Relaxed structures: Co(0001) on HfC(110) (rock salt structure)

The metal film is strained to fit the substrate, and the learned potential PET-MAD placed it. DFT then relaxed the substrate's upper half and the film's two nearest planes, with the rest of the film rigid.

The substrate's slab alone (30 C and 30 Hf atoms), relaxed in r2SCAN+rVV10:
60
Lattice="6.5481 0 0 0 13.8907 0 0 0 25.2918" pbc="T T F"
C 0 2.315 5.5
C 3.274 2.315 5.5
C 0 6.945 5.5
C 3.274 6.945 5.5
C 0 11.575 5.5
C 3.274 11.575 5.5
Hf 0 0.001 5.58
Hf 3.274 0.001 5.58
Hf 0 4.631 5.58
Hf 3.274 4.631 5.58
Hf 0 9.261 5.58
Hf 3.274 9.261 5.58
C 1.637 0.001 7.022
C 4.911 0.001 7.022
C 1.637 4.631 7.022
C 4.911 4.631 7.022
C 1.637 9.261 7.022
C 4.911 9.261 7.022
Hf 1.637 2.316 7.056
Hf 4.912 2.316 7.056
Hf 1.637 6.946 7.056
Hf 4.912 6.946 7.056
Hf 1.637 11.576 7.056
Hf 4.912 11.576 7.056
Hf 0 0 8.716
Hf 3.274 0 8.716
C 0 2.315 8.716
C 3.274 2.315 8.716
Hf 0 4.63 8.716
Hf 3.274 4.63 8.716
C 0 6.945 8.716
C 3.274 6.945 8.716
Hf 0 9.26 8.716
Hf 3.274 9.26 8.716
C 0 11.576 8.716
C 3.274 11.576 8.716
C 1.637 0.001 10.41
C 4.911 0.001 10.41
Hf 1.637 2.316 10.376
Hf 4.911 2.316 10.376
C 1.637 4.631 10.41
C 4.911 4.631 10.41
Hf 1.637 6.946 10.376
Hf 4.911 6.946 10.376
C 1.637 9.262 10.41
C 4.911 9.262 10.41
Hf 1.637 11.576 10.376
Hf 4.911 11.576 10.376
Hf 0 0.001 11.851
Hf 3.274 0.001 11.851
C 0 2.315 11.931
C 3.274 2.315 11.931
Hf 0 4.631 11.851
Hf 3.274 4.631 11.851
C 0 6.945 11.931
C 3.274 6.945 11.931
Hf 0 9.262 11.851
Hf 3.274 9.262 11.851
C 0 11.575 11.931
C 3.274 11.575 11.931

The strained film alone (68 Co atoms), relaxed in r2SCAN+rVV10:
68
Lattice="6.5481 0 0 0 13.8907 0 0 0 25.2918" pbc="T T F"
Co 3.931 0.308 14.268
Co 6.243 1.125 14.268
Co 2.006 1.942 14.268
Co 4.317 2.76 14.268
Co 0.08 3.577 14.268
Co 2.391 4.394 14.268
Co 4.702 5.211 14.268
Co 0.465 6.028 14.268
Co 2.776 6.845 14.268
Co 5.087 7.662 14.268
Co 0.85 8.479 14.268
Co 3.161 9.296 14.268
Co 5.472 10.113 14.268
Co 1.235 10.93 14.268
Co 3.546 11.748 14.268
Co 5.857 12.565 14.268
Co 1.62 13.382 14.268
Co 2.531 0.609 16.183
Co 4.842 1.426 16.183
Co 0.605 2.243 16.183
Co 2.916 3.061 16.183
Co 5.227 3.878 16.183
Co 0.99 4.695 16.183
Co 3.302 5.512 16.183
Co 5.613 6.329 16.183
Co 1.376 7.146 16.183
Co 3.687 7.963 16.183
Co 5.998 8.78 16.183
Co 1.761 9.597 16.183
Co 4.072 10.414 16.183
Co 6.383 11.231 16.183
Co 2.146 12.049 16.183
Co 4.457 12.866 16.183
Co 0.22 13.683 16.183
Co 3.93 0.31 18.215
Co 6.241 1.127 18.215
Co 2.004 1.945 18.215
Co 4.315 2.762 18.215
Co 0.078 3.579 18.215
Co 2.389 4.396 18.215
Co 4.7 5.213 18.215
Co 0.463 6.03 18.215
Co 2.774 6.847 18.215
Co 5.085 7.664 18.215
Co 0.848 8.481 18.215
Co 3.16 9.299 18.215
Co 5.471 10.116 18.215
Co 1.234 10.933 18.215
Co 3.545 11.75 18.215
Co 5.856 12.567 18.215
Co 1.619 13.384 18.215
Co 2.518 0.583 20.219
Co 4.829 1.4 20.219
Co 0.592 2.217 20.219
Co 2.903 3.034 20.219
Co 5.214 3.851 20.219
Co 0.977 4.668 20.219
Co 3.288 5.485 20.219
Co 5.599 6.303 20.219
Co 1.362 7.12 20.219
Co 3.673 7.937 20.219
Co 5.984 8.754 20.219
Co 1.747 9.571 20.219
Co 4.058 10.388 20.219
Co 6.369 11.205 20.219
Co 2.132 12.022 20.219
Co 4.444 12.839 20.219
Co 0.206 13.656 20.219
